Relaxed structures from a DFT study of these cases:
- a single Ta adatom on Ru(0001)
- a 2-atom Ta cluster on Ru(0001)
- a 3-atom Ta cluster on Ru(0001)
- a 4-atom Ta cluster on Ru(0001)
- a 5-atom Ta cluster on Ru(0001)
- a 6-atom Ta cluster on Ru(0001)

They can include metastable forms and reference structures, such as a clean host or a free molecule. Learned potentials proposed many of the starting structures, and made any amorphous part.

A slab (Ru64Ta4), relaxed in RPBE with the first 32 atoms held:
68
Lattice="10.9376 0 0 5.4688 9.4723 0 0 0 25.2491" pbc="T T F"
Ru 0 0 2.028
Ru 2.735 0 2.028
Ru 5.469 0 2.028
Ru 8.203 0 2.028
Ru 1.367 2.368 2.028
Ru 4.102 2.368 2.028
Ru 6.837 2.368 2.028
Ru 9.57 2.368 2.028
Ru 2.735 4.737 2.028
Ru 5.469 4.737 2.028
Ru 8.203 4.737 2.028
Ru 10.937 4.737 2.028
Ru 4.102 7.104 2.028
Ru 6.836 7.104 2.028
Ru 9.57 7.104 2.028
Ru 12.305 7.104 2.028
Ru 2.735 1.579 4.185
Ru 5.469 1.579 4.185
Ru 8.203 1.579 4.185
Ru 10.937 1.579 4.185
Ru 4.102 3.947 4.185
Ru 6.836 3.947 4.185
Ru 9.57 3.947 4.185
Ru 12.305 3.947 4.185
Ru 5.469 6.315 4.185
Ru 8.203 6.315 4.185
Ru 10.937 6.315 4.185
Ru 13.672 6.315 4.185
Ru 6.837 8.683 4.185
Ru 9.57 8.683 4.185
Ru 12.305 8.683 4.185
Ru 15.039 8.683 4.185
Ru 2.738 0.011 6.323
Ru 5.482 0.008 6.304
Ru 8.19 0.008 6.304
Ru 10.934 0.011 6.323
Ru 4.096 2.372 6.328
Ru 6.836 2.353 6.304
Ru 9.576 2.372 6.328
Ru 12.305 2.371 6.347
Ru 5.461 4.728 6.323
Ru 8.211 4.728 6.323
Ru 10.941 4.735 6.347
Ru 13.669 4.735 6.347
Ru 6.836 7.104 6.329
Ru 9.581 7.102 6.323
Ru 12.305 7.098 6.328
Ru 15.028 7.102 6.323
Ru 2.729 1.568 8.434
Ru 10.943 1.568 8.434
Ru 12.305 3.947 8.415
Ru 4.109 3.957 8.434
Ru 6.836 4.014 8.435
Ru 9.564 3.957 8.434
Ru 5.461 6.31 8.408
Ru 8.211 6.31 8.409
Ru 10.925 6.316 8.434
Ru 13.684 6.316 8.434
Ru 9.513 8.65 8.435
Ru 15.097 8.65 8.435
Ru 6.836 8.692 8.408
Ru 5.411 1.612 8.588
Ru 8.261 1.612 8.588
Ru 12.305 8.617 8.588
Ta 6.836 2.526 10.505
Ta 10.801 9.394 10.505
Ta 13.809 9.394 10.505
Ta 6.836 0.789 12.395

A slab (Ru64Ta4), relaxed in PBEsol with the first 32 atoms held:
68
Lattice="10.7644 0 0 5.3822 9.3222 0 0 0 24.8492" pbc="T T F"
Ru 0 0 1.996
Ru 2.692 0 1.996
Ru 5.382 0 1.996
Ru 8.073 0 1.996
Ru 1.345 2.33 1.996
Ru 4.037 2.33 1.996
Ru 6.728 2.33 1.996
Ru 9.419 2.33 1.996
Ru 2.692 4.662 1.996
Ru 5.382 4.662 1.996
Ru 8.073 4.662 1.996
Ru 10.764 4.662 1.996
Ru 4.037 6.992 1.996
Ru 6.728 6.992 1.996
Ru 9.419 6.992 1.996
Ru 12.11 6.992 1.996
Ru 2.692 1.554 4.119
Ru 5.382 1.554 4.119
Ru 8.073 1.554 4.119
Ru 10.764 1.554 4.119
Ru 4.037 3.884 4.119
Ru 6.728 3.884 4.119
Ru 9.419 3.884 4.119
Ru 12.11 3.884 4.119
Ru 5.382 6.215 4.119
Ru 8.073 6.215 4.119
Ru 10.764 6.215 4.119
Ru 13.456 6.215 4.119
Ru 6.728 8.546 4.119
Ru 9.419 8.546 4.119
Ru 12.11 8.546 4.119
Ru 14.801 8.546 4.119
Ru 2.693 0.01 6.224
Ru 5.395 0.007 6.208
Ru 8.061 0.007 6.208
Ru 10.763 0.01 6.224
Ru 4.03 2.335 6.23
Ru 6.728 2.316 6.208
Ru 9.425 2.335 6.23
Ru 12.11 2.333 6.248
Ru 5.375 4.655 6.224
Ru 8.081 4.655 6.224
Ru 10.767 4.66 6.248
Ru 13.454 4.66 6.248
Ru 6.728 6.992 6.23
Ru 9.428 6.988 6.224
Ru 12.11 6.984 6.23
Ru 14.792 6.988 6.224
Ru 2.686 1.544 8.308
Ru 10.77 1.544 8.308
Ru 4.042 3.894 8.308
Ru 6.728 3.949 8.301
Ru 9.414 3.894 8.308
Ru 12.11 3.884 8.288
Ru 5.374 6.21 8.284
Ru 8.082 6.21 8.284
Ru 10.754 6.215 8.308
Ru 13.466 6.215 8.308
Ru 9.363 8.514 8.301
Ru 14.857 8.514 8.301
Ru 6.728 8.555 8.284
Ru 5.328 1.585 8.438
Ru 8.128 1.585 8.438
Ru 12.11 8.483 8.438
Ta 6.728 2.495 10.338
Ta 10.622 9.24 10.338
Ta 13.598 9.24 10.338
Ta 6.728 0.777 12.178

A slab (Ru64Ta5), relaxed in r2SCAN+rVV10 with the first 32 atoms held:
69
Lattice="10.7864 0 0 5.3932 9.3413 0 0 0 24.9" pbc="T T F"
Ru 0 0 2
Ru 2.697 0 2
Ru 5.393 0 2
Ru 8.09 0 2
Ru 1.348 2.335 2
Ru 4.045 2.335 2
Ru 6.742 2.335 2
Ru 9.438 2.335 2
Ru 2.697 4.671 2
Ru 5.393 4.671 2
Ru 8.09 4.671 2
Ru 10.786 4.671 2
Ru 4.045 7.006 2
Ru 6.742 7.006 2
Ru 9.438 7.006 2
Ru 12.135 7.006 2
Ru 2.697 1.557 4.127
Ru 5.393 1.557 4.127
Ru 8.09 1.557 4.127
Ru 10.786 1.557 4.127
Ru 4.045 3.892 4.127
Ru 6.742 3.892 4.127
Ru 9.438 3.892 4.127
Ru 12.135 3.892 4.127
Ru 5.393 6.228 4.127
Ru 8.09 6.228 4.127
Ru 10.786 6.228 4.127
Ru 13.483 6.228 4.127
Ru 6.742 8.563 4.127
Ru 9.438 8.563 4.127
Ru 12.135 8.563 4.127
Ru 14.831 8.563 4.127
Ru 2.705 0.005 6.217
Ru 8.081 0.01 6.233
Ru 10.784 0.018 6.222
Ru 4.042 2.348 6.208
Ru 6.736 2.332 6.232
Ru 9.438 2.333 6.24
Ru 12.14 2.351 6.236
Ru 2.694 4.664 6.249
Ru 5.398 4.659 6.233
Ru 8.088 4.673 6.24
Ru 6.756 6.995 6.222
Ru 9.454 7.003 6.237
Ru 12.128 7.008 6.249
Ru 14.808 6.993 6.208
Ru 10.796 9.332 6.208
Ru 10.783 4.669 6.256
Ru 10.78 1.555 8.326
Ru 9.453 3.901 8.312
Ru 12.12 3.903 8.32
Ru 8.085 6.223 8.326
Ru 10.788 6.21 8.32
Ru 13.47 6.22 8.33
Ru 5.396 6.32 8.336
Ru 14.913 8.52 8.336
Ru 6.739 8.561 8.296
Ru 2.631 1.519 8.387
Ru 5.359 1.537 8.388
Ru 9.372 8.525 8.386
Ru 8.132 1.616 8.477
Ru 3.999 3.941 8.486
Ru 6.814 3.899 8.476
Ru 12.154 8.499 8.486
Ta 8.323 0.008 10.24
Ta 5.517 4.869 10.24
Ta 3.631 2.377 10.355
Ta 10.615 8.963 10.355
Ta 6.347 2.108 10.499

A slab (Ru64Ta5, net moment 0.7 μB), relaxed in r2SCAN+rVV10 with the first 32 atoms held:
69
Lattice="10.7864 0 0 5.3932 9.3413 0 0 0 24.9" pbc="T T F"
Ru 0 0 2
Ru 2.697 0 2
Ru 5.393 0 2
Ru 8.09 0 2
Ru 1.348 2.335 2
Ru 4.045 2.335 2
Ru 6.742 2.335 2
Ru 9.438 2.335 2
Ru 2.697 4.671 2
Ru 5.393 4.671 2
Ru 8.09 4.671 2
Ru 10.786 4.671 2
Ru 4.045 7.006 2
Ru 6.742 7.006 2
Ru 9.438 7.006 2
Ru 12.135 7.006 2
Ru 2.697 1.557 4.127
Ru 5.393 1.557 4.127
Ru 8.09 1.557 4.127
Ru 10.786 1.557 4.127
Ru 4.045 3.892 4.127
Ru 6.742 3.892 4.127
Ru 9.438 3.892 4.127
Ru 12.135 3.892 4.127
Ru 5.393 6.228 4.127
Ru 8.09 6.228 4.127
Ru 10.786 6.228 4.127
Ru 13.483 6.228 4.127
Ru 6.742 8.563 4.127
Ru 9.438 8.563 4.127
Ru 12.135 8.563 4.127
Ru 14.831 8.563 4.127
Ru 1.365 2.334 6.246
Ru 4.044 2.318 6.225
Ru 6.748 2.349 6.224
Ru 5.397 4.669 6.195
Ru 8.081 4.658 6.224
Ru 10.789 4.683 6.249
Ru 13.475 4.683 6.203
Ru 6.756 7.016 6.224
Ru 9.441 7.007 6.235
Ru 12.144 7.001 6.244
Ru 14.817 7.007 6.203
Ru 5.403 9.328 6.246
Ru 10.787 9.338 6.235
Ru 13.474 9.333 6.249
Ru 9.434 2.338 6.252
Ru 8.097 9.337 6.273
Ru 2.696 1.541 8.348
Ru 5.417 1.5 8.343
Ru 8.091 1.549 8.314
Ru 10.796 1.552 8.306
Ru 12.055 3.844 8.347
Ru 9.446 3.895 8.314
Ru 8.151 6.236 8.344
Ru 10.797 6.219 8.316
Ru 6.755 8.571 8.348
Ru 9.454 8.554 8.302
Ru 12.148 8.559 8.316
Ru 14.833 8.656 8.347
Ru 4.05 3.827 8.361
Ru 5.452 6.256 8.362
Ru 13.459 6.242 8.511
Ru 6.755 3.884 8.575
Ta 2.692 4.525 10.321
Ta 4.169 7.083 10.321
Ta 5.235 3.053 10.39
Ta 6.715 5.616 10.389
Ta 4.705 5.068 12.043

A slab (Ru64Ta5), relaxed in RPBE with the first 32 atoms held:
69
Lattice="10.9376 0 0 5.4688 9.4723 0 0 0 25.2491" pbc="T T F"
Ru 0 0 2.028
Ru 2.735 0 2.028
Ru 5.469 0 2.028
Ru 8.203 0 2.028
Ru 1.367 2.368 2.028
Ru 4.102 2.368 2.028
Ru 6.837 2.368 2.028
Ru 9.57 2.368 2.028
Ru 2.735 4.737 2.028
Ru 5.469 4.737 2.028
Ru 8.203 4.737 2.028
Ru 10.937 4.737 2.028
Ru 4.102 7.104 2.028
Ru 6.836 7.104 2.028
Ru 9.57 7.104 2.028
Ru 12.305 7.104 2.028
Ru 2.735 1.579 4.185
Ru 5.469 1.579 4.185
Ru 8.203 1.579 4.185
Ru 10.937 1.579 4.185
Ru 4.102 3.947 4.185
Ru 6.836 3.947 4.185
Ru 9.57 3.947 4.185
Ru 12.305 3.947 4.185
Ru 5.469 6.315 4.185
Ru 8.203 6.315 4.185
Ru 10.937 6.315 4.185
Ru 13.672 6.315 4.185
Ru 6.837 8.683 4.185
Ru 9.57 8.683 4.185
Ru 12.305 8.683 4.185
Ru 15.039 8.683 4.185
Ru 2.742 0.005 6.305
Ru 8.196 0.009 6.316
Ru 10.934 0.018 6.308
Ru 4.099 2.379 6.292
Ru 6.829 2.364 6.317
Ru 9.57 2.365 6.325
Ru 12.309 2.382 6.322
Ru 2.732 4.73 6.333
Ru 5.473 4.725 6.316
Ru 8.2 4.738 6.325
Ru 10.933 4.734 6.344
Ru 6.85 7.092 6.308
Ru 9.585 7.101 6.323
Ru 12.298 7.105 6.333
Ru 15.016 7.091 6.295
Ru 10.946 9.464 6.292
Ru 10.931 1.575 8.437
Ru 9.583 3.954 8.423
Ru 12.289 3.957 8.431
Ru 8.197 6.311 8.437
Ru 10.939 6.296 8.431
Ru 13.655 6.305 8.441
Ru 6.832 8.681 8.404
Ru 2.669 1.545 8.508
Ru 5.438 1.561 8.51
Ru 5.473 6.407 8.46
Ru 9.508 8.644 8.508
Ru 15.121 8.641 8.46
Ru 8.245 1.638 8.598
Ru 4.053 3.993 8.603
Ru 6.908 3.954 8.597
Ru 12.321 8.617 8.603
Ta 8.423 0.006 10.382
Ta 5.583 4.923 10.382
Ta 3.702 2.409 10.498
Ta 10.773 9.106 10.498
Ta 6.449 2.145 10.646

A slab (Ru64Ta5), relaxed in PBEsol with the first 32 atoms held:
69
Lattice="10.7644 0 0 5.3822 9.3222 0 0 0 24.8492" pbc="T T F"
Ru 0 0 1.996
Ru 2.692 0 1.996
Ru 5.382 0 1.996
Ru 8.073 0 1.996
Ru 1.345 2.33 1.996
Ru 4.037 2.33 1.996
Ru 6.728 2.33 1.996
Ru 9.419 2.33 1.996
Ru 2.692 4.662 1.996
Ru 5.382 4.662 1.996
Ru 8.073 4.662 1.996
Ru 10.764 4.662 1.996
Ru 4.037 6.992 1.996
Ru 6.728 6.992 1.996
Ru 9.419 6.992 1.996
Ru 12.11 6.992 1.996
Ru 2.692 1.554 4.119
Ru 5.382 1.554 4.119
Ru 8.073 1.554 4.119
Ru 10.764 1.554 4.119
Ru 4.037 3.884 4.119
Ru 6.728 3.884 4.119
Ru 9.419 3.884 4.119
Ru 12.11 3.884 4.119
Ru 5.382 6.215 4.119
Ru 8.073 6.215 4.119
Ru 10.764 6.215 4.119
Ru 13.456 6.215 4.119
Ru 6.728 8.546 4.119
Ru 9.419 8.546 4.119
Ru 12.11 8.546 4.119
Ru 14.801 8.546 4.119
Ru 2.696 0.003 6.208
Ru 8.066 0.009 6.221
Ru 10.762 0.016 6.211
Ru 4.034 2.341 6.197
Ru 6.721 2.327 6.219
Ru 9.42 2.328 6.227
Ru 12.113 2.343 6.226
Ru 5.387 4.65 6.221
Ru 8.071 4.664 6.227
Ru 10.761 4.659 6.246
Ru 13.452 4.657 6.236
Ru 6.741 6.982 6.211
Ru 9.431 6.988 6.226
Ru 12.105 6.991 6.236
Ru 14.778 6.979 6.199
Ru 10.772 9.315 6.197
Ru 10.757 1.551 8.314
Ru 9.434 3.893 8.298
Ru 12.097 3.894 8.306
Ru 8.067 6.21 8.314
Ru 10.766 6.199 8.306
Ru 13.44 6.206 8.319
Ru 5.384 6.3 8.325
Ru 6.723 8.543 8.284
Ru 14.876 8.504 8.325
Ru 2.629 1.518 8.367
Ru 5.353 1.537 8.366
Ru 8.11 1.615 8.448
Ru 6.799 3.886 8.448
Ru 9.357 8.509 8.367
Ru 3.994 3.929 8.451
Ru 12.127 8.486 8.451
Ta 8.296 0.015 10.226
Ta 5.507 4.847 10.226
Ta 3.643 2.38 10.336
Ta 10.61 8.957 10.336
Ta 6.345 2.11 10.487

A slab (Ru64Ta5), relaxed in RPBE with the first 32 atoms held:
69
Lattice="10.9376 0 0 5.4688 9.4723 0 0 0 25.2491" pbc="T T F"
Ru 0 0 2.028
Ru 2.735 0 2.028
Ru 5.469 0 2.028
Ru 8.203 0 2.028
Ru 1.367 2.368 2.028
Ru 4.102 2.368 2.028
Ru 6.837 2.368 2.028
Ru 9.57 2.368 2.028
Ru 2.735 4.737 2.028
Ru 5.469 4.737 2.028
Ru 8.203 4.737 2.028
Ru 10.937 4.737 2.028
Ru 4.102 7.104 2.028
Ru 6.836 7.104 2.028
Ru 9.57 7.104 2.028
Ru 12.305 7.104 2.028
Ru 2.735 1.579 4.185
Ru 5.469 1.579 4.185
Ru 8.203 1.579 4.185
Ru 10.937 1.579 4.185
Ru 4.102 3.947 4.185
Ru 6.836 3.947 4.185
Ru 9.57 3.947 4.185
Ru 12.305 3.947 4.185
Ru 5.469 6.315 4.185
Ru 8.203 6.315 4.185
Ru 10.937 6.315 4.185
Ru 13.672 6.315 4.185
Ru 6.837 8.683 4.185
Ru 9.57 8.683 4.185
Ru 12.305 8.683 4.185
Ru 15.039 8.683 4.185
Ru 1.383 2.367 6.332
Ru 4.1 2.352 6.31
Ru 6.843 2.383 6.308
Ru 9.566 2.371 6.336
Ru 5.471 4.735 6.279
Ru 8.194 4.723 6.309
Ru 10.94 4.749 6.335
Ru 13.664 4.748 6.287
Ru 6.849 7.114 6.31
Ru 9.574 7.105 6.325
Ru 12.315 7.099 6.331
Ru 15.025 7.105 6.287
Ru 5.478 9.458 6.333
Ru 10.939 9.469 6.325
Ru 13.662 9.464 6.335
Ru 8.209 9.469 6.36
Ru 8.205 1.572 8.425
Ru 10.945 1.574 8.417
Ru 9.579 3.95 8.426
Ru 10.948 6.306 8.429
Ru 9.585 8.674 8.416
Ru 12.318 8.679 8.429
Ru 5.493 1.526 8.456
Ru 2.733 1.563 8.462
Ru 4.105 3.879 8.481
Ru 12.227 3.901 8.461
Ru 5.53 6.346 8.481
Ru 8.26 6.32 8.457
Ru 6.849 8.692 8.462
Ru 15.04 8.773 8.462
Ru 13.649 6.328 8.639
Ru 6.848 3.94 8.708
Ta 5.306 3.106 10.542
Ta 2.741 4.589 10.47
Ta 6.799 5.69 10.544
Ta 4.233 7.169 10.471
Ta 4.776 5.134 12.205

A slab (Ru64Ta5), relaxed in PBEsol with the first 32 atoms held:
69
Lattice="10.7644 0 0 5.3822 9.3222 0 0 0 24.8492" pbc="T T F"
Ru 0 0 1.996
Ru 2.692 0 1.996
Ru 5.382 0 1.996
Ru 8.073 0 1.996
Ru 1.345 2.33 1.996
Ru 4.037 2.33 1.996
Ru 6.728 2.33 1.996
Ru 9.419 2.33 1.996
Ru 2.692 4.662 1.996
Ru 5.382 4.662 1.996
Ru 8.073 4.662 1.996
Ru 10.764 4.662 1.996
Ru 4.037 6.992 1.996
Ru 6.728 6.992 1.996
Ru 9.419 6.992 1.996
Ru 12.11 6.992 1.996
Ru 2.692 1.554 4.119
Ru 5.382 1.554 4.119
Ru 8.073 1.554 4.119
Ru 10.764 1.554 4.119
Ru 4.037 3.884 4.119
Ru 6.728 3.884 4.119
Ru 9.419 3.884 4.119
Ru 12.11 3.884 4.119
Ru 5.382 6.215 4.119
Ru 8.073 6.215 4.119
Ru 10.764 6.215 4.119
Ru 13.456 6.215 4.119
Ru 6.728 8.546 4.119
Ru 9.419 8.546 4.119
Ru 12.11 8.546 4.119
Ru 14.801 8.546 4.119
Ru 1.361 2.329 6.235
Ru 4.034 2.315 6.211
Ru 6.736 2.344 6.212
Ru 9.414 2.333 6.238
Ru 8.067 4.648 6.212
Ru 5.385 4.66 6.182
Ru 10.765 4.673 6.236
Ru 13.449 4.673 6.191
Ru 6.74 7.002 6.211
Ru 9.423 6.992 6.228
Ru 12.118 6.987 6.234
Ru 14.788 6.992 6.191
Ru 5.392 9.31 6.235
Ru 10.766 9.319 6.228
Ru 13.446 9.316 6.237
Ru 8.079 9.319 6.262
Ru 2.691 1.539 8.338
Ru 5.405 1.504 8.325
Ru 8.075 1.546 8.3
Ru 10.772 1.55 8.293
Ru 4.04 3.823 8.336
Ru 12.041 3.843 8.327
Ru 9.427 3.887 8.3
Ru 5.437 6.242 8.337
Ru 8.128 6.22 8.325
Ru 10.773 6.208 8.304
Ru 9.435 8.536 8.291
Ru 12.12 8.541 8.304
Ru 6.741 8.553 8.338
Ru 14.803 8.627 8.328
Ru 6.74 3.878 8.545
Ru 13.435 6.227 8.487
Ta 2.685 4.513 10.308
Ta 4.162 7.072 10.309
Ta 5.221 3.046 10.371
Ta 6.702 5.609 10.372
Ta 4.699 5.056 11.983

A slab (Ru64Ta6, net moment 0.4 μB), relaxed in r2SCAN+rVV10 with the first 32 atoms held:
70
Lattice="10.7864 0 0 5.3932 9.3413 0 0 0 24.9" pbc="T T F"
Ru 0 0 2
Ru 2.697 0 2
Ru 5.393 0 2
Ru 8.09 0 2
Ru 1.348 2.335 2
Ru 4.045 2.335 2
Ru 6.742 2.335 2
Ru 9.438 2.335 2
Ru 2.697 4.671 2
Ru 5.393 4.671 2
Ru 8.09 4.671 2
Ru 10.786 4.671 2
Ru 4.045 7.006 2
Ru 6.742 7.006 2
Ru 9.438 7.006 2
Ru 12.135 7.006 2
Ru 2.697 1.557 4.127
Ru 5.393 1.557 4.127
Ru 8.09 1.557 4.127
Ru 10.786 1.557 4.127
Ru 4.045 3.892 4.127
Ru 6.742 3.892 4.127
Ru 9.438 3.892 4.127
Ru 12.135 3.892 4.127
Ru 5.393 6.228 4.127
Ru 8.09 6.228 4.127
Ru 10.786 6.228 4.127
Ru 13.483 6.228 4.127
Ru 6.742 8.563 4.127
Ru 9.438 8.563 4.127
Ru 12.135 8.563 4.127
Ru 14.831 8.563 4.127
Ru 2.678 0.011 6.22
Ru 1.357 2.328 6.232
Ru 4.058 2.34 6.242
Ru 6.74 2.339 6.247
Ru 9.413 2.31 6.217
Ru 2.7 4.672 6.215
Ru 5.394 4.67 6.216
Ru 8.093 4.673 6.214
Ru 10.781 4.692 6.22
Ru 4.051 7.015 6.221
Ru 6.724 7.016 6.237
Ru 9.445 6.998 6.224
Ru 12.115 7.033 6.232
Ru 5.399 9.326 6.245
Ru 10.805 9.334 6.223
Ru 13.486 9.34 6.253
Ru 5.409 1.544 8.319
Ru 2.678 1.573 8.332
Ru 8.07 1.551 8.336
Ru 9.509 3.841 8.326
Ru 12.127 3.902 8.307
Ru 12.122 8.574 8.342
Ru 9.45 8.701 8.311
Ru 10.796 1.638 8.358
Ru 6.77 3.843 8.448
Ru 3.975 3.863 8.392
Ru 5.394 6.214 8.421
Ru 8.074 6.24 8.409
Ru 13.408 6.189 8.353
Ru 10.806 6.204 8.508
Ru 6.825 8.55 8.53
Ru 14.783 8.606 8.489
Ta 9.432 7.303 10.231
Ta 0.113 0.132 10.267
Ta 8.319 4.611 10.303
Ta 14.491 6.935 10.316
Ta 5.29 4.243 10.351
Ta 6.45 6.736 10.634

A slab (Ru64Ta6, net moment 0.9 μB), relaxed in r2SCAN+rVV10 with the first 32 atoms held:
70
Lattice="10.7864 0 0 5.3932 9.3413 0 0 0 24.9" pbc="T T F"
Ru 0 0 2
Ru 2.697 0 2
Ru 5.393 0 2
Ru 8.09 0 2
Ru 1.348 2.335 2
Ru 4.045 2.335 2
Ru 6.742 2.335 2
Ru 9.438 2.335 2
Ru 2.697 4.671 2
Ru 5.393 4.671 2
Ru 8.09 4.671 2
Ru 10.786 4.671 2
Ru 4.045 7.006 2
Ru 6.742 7.006 2
Ru 9.438 7.006 2
Ru 12.135 7.006 2
Ru 2.697 1.557 4.127
Ru 5.393 1.557 4.127
Ru 8.09 1.557 4.127
Ru 10.786 1.557 4.127
Ru 4.045 3.892 4.127
Ru 6.742 3.892 4.127
Ru 9.438 3.892 4.127
Ru 12.135 3.892 4.127
Ru 5.393 6.228 4.127
Ru 8.09 6.228 4.127
Ru 10.786 6.228 4.127
Ru 13.483 6.228 4.127
Ru 6.742 8.563 4.127
Ru 9.438 8.563 4.127
Ru 12.135 8.563 4.127
Ru 14.831 8.563 4.127
Ru 5.4 0.01 6.223
Ru 4.05 2.333 6.2
Ru 6.737 2.325 6.223
Ru 9.444 2.335 6.229
Ru 12.12 2.344 6.204
Ru 5.405 4.679 6.226
Ru 8.102 4.68 6.218
Ru 10.791 4.668 6.23
Ru 13.468 4.679 6.204
Ru 9.436 6.991 6.218
Ru 12.138 7.001 6.229
Ru 8.088 9.327 6.226
Ru 8.083 0.004 6.254
Ru 4.056 6.99 6.254
Ru 6.746 7.004 6.271
Ru 5.413 9.34 6.253
Ru 2.701 1.503 8.35
Ru 8.091 1.558 8.321
Ru 4.094 3.916 8.349
Ru 6.779 3.911 8.345
Ru 5.409 6.235 8.344
Ru 8.1 6.222 8.325
Ru 6.743 8.546 8.344
Ru 9.441 8.521 8.345
Ru 12.135 8.561 8.321
Ru 14.832 8.562 8.306
Ru 10.724 1.503 8.358
Ru 9.381 3.838 8.404
Ru 12.155 3.881 8.446
Ru 10.805 6.304 8.404
Ru 13.498 6.309 8.358
Ru 5.403 1.552 8.57
Ta 10.55 4.808 10.236
Ta 3.891 0.723 10.4
Ta 1.353 2.191 10.371
Ta 5.365 3.274 10.4
Ta 2.824 4.739 10.371
Ta 3.353 2.735 12.065

A slab (Ru64Ta6, net moment 1.2 μB), relaxed in r2SCAN+rVV10 with the first 32 atoms held:
70
Lattice="10.7864 0 0 5.3932 9.3413 0 0 0 24.9" pbc="T T F"
Ru 0 0 2
Ru 2.697 0 2
Ru 5.393 0 2
Ru 8.09 0 2
Ru 1.348 2.335 2
Ru 4.045 2.335 2
Ru 6.742 2.335 2
Ru 9.438 2.335 2
Ru 2.697 4.671 2
Ru 5.393 4.671 2
Ru 8.09 4.671 2
Ru 10.786 4.671 2
Ru 4.045 7.006 2
Ru 6.742 7.006 2
Ru 9.438 7.006 2
Ru 12.135 7.006 2
Ru 2.697 1.557 4.127
Ru 5.393 1.557 4.127
Ru 8.09 1.557 4.127
Ru 10.786 1.557 4.127
Ru 4.045 3.892 4.127
Ru 6.742 3.892 4.127
Ru 9.438 3.892 4.127
Ru 12.135 3.892 4.127
Ru 5.393 6.228 4.127
Ru 8.09 6.228 4.127
Ru 10.786 6.228 4.127
Ru 13.483 6.228 4.127
Ru 6.742 8.563 4.127
Ru 9.438 8.563 4.127
Ru 12.135 8.563 4.127
Ru 14.831 8.563 4.127
Ru 2.7 0.01 6.233
Ru 5.389 0.002 6.231
Ru 8.098 0 6.227
Ru 1.347 2.332 6.247
Ru 4.045 2.349 6.244
Ru 6.729 2.329 6.238
Ru 9.453 2.317 6.226
Ru 2.692 4.655 6.212
Ru 5.381 4.662 6.207
Ru 8.087 4.706 6.225
Ru 10.797 4.686 6.239
Ru 4.058 7.011 6.193
Ru 6.76 7.016 6.235
Ru 12.127 7.017 6.206
Ru 16.165 9.338 6.233
Ru 9.444 7 6.283
Ru 2.694 1.598 8.313
Ru 5.396 1.572 8.31
Ru 8.084 1.561 8.305
Ru 10.784 1.558 8.326
Ru 9.345 3.83 8.342
Ru 6.802 3.852 8.332
Ru 13.465 6.27 8.329
Ru 6.783 8.619 8.334
Ru 9.425 8.601 8.31
Ru 12.106 8.624 8.341
Ru 12.086 3.84 8.449
Ru 5.444 6.277 8.357
Ru 8.098 6.253 8.41
Ru 4.064 3.873 8.492
Ru 10.792 6.36 8.476
Ru 14.819 8.579 8.57
Ta 10.457 4.754 10.191
Ta 5.598 4.786 10.333
Ta 13.469 4.766 10.373
Ta 13.334 7.634 10.396
Ta 5.529 7.699 10.394
Ta 4.115 6.257 12.086

A slab (Ru64Ta6), relaxed in RPBE with the first 32 atoms held:
70
Lattice="10.9376 0 0 5.4688 9.4723 0 0 0 25.2491" pbc="T T F"
Ru 0 0 2.028
Ru 2.735 0 2.028
Ru 5.469 0 2.028
Ru 8.203 0 2.028
Ru 1.367 2.368 2.028
Ru 4.102 2.368 2.028
Ru 6.837 2.368 2.028
Ru 9.57 2.368 2.028
Ru 2.735 4.737 2.028
Ru 5.469 4.737 2.028
Ru 8.203 4.737 2.028
Ru 10.937 4.737 2.028
Ru 4.102 7.104 2.028
Ru 6.836 7.104 2.028
Ru 9.57 7.104 2.028
Ru 12.305 7.104 2.028
Ru 2.735 1.579 4.185
Ru 5.469 1.579 4.185
Ru 8.203 1.579 4.185
Ru 10.937 1.579 4.185
Ru 4.102 3.947 4.185
Ru 6.836 3.947 4.185
Ru 9.57 3.947 4.185
Ru 12.305 3.947 4.185
Ru 5.469 6.315 4.185
Ru 8.203 6.315 4.185
Ru 10.937 6.315 4.185
Ru 13.672 6.315 4.185
Ru 6.837 8.683 4.185
Ru 9.57 8.683 4.185
Ru 12.305 8.683 4.185
Ru 15.039 8.683 4.185
Ru 2.716 0.011 6.305
Ru 8.206 0 6.338
Ru 9.546 2.344 6.304
Ru 1.375 2.36 6.317
Ru 4.114 2.372 6.328
Ru 6.835 2.371 6.33
Ru 2.739 4.739 6.303
Ru 5.468 4.736 6.299
Ru 8.208 4.738 6.297
Ru 10.931 4.756 6.307
Ru 4.107 7.111 6.304
Ru 6.817 7.113 6.32
Ru 9.576 7.097 6.306
Ru 12.286 7.13 6.319
Ru 5.477 9.458 6.326
Ru 10.957 9.465 6.311
Ru 2.716 1.595 8.442
Ru 5.483 1.566 8.428
Ru 8.18 1.572 8.447
Ru 9.64 3.894 8.45
Ru 12.297 3.956 8.416
Ru 9.583 8.82 8.433
Ru 10.95 1.66 8.479
Ru 4.034 3.914 8.512
Ru 5.474 6.304 8.541
Ru 8.182 6.326 8.528
Ru 13.597 6.279 8.476
Ru 12.296 8.695 8.455
Ru 6.861 3.897 8.561
Ru 10.958 6.29 8.617
Ru 14.992 8.726 8.601
Ru 6.918 8.668 8.651
Ta 0.103 0.121 10.408
Ta 8.41 4.67 10.446
Ta 9.566 7.383 10.364
Ta 5.38 4.335 10.494
Ta 14.729 7.045 10.456
Ta 6.56 6.845 10.795
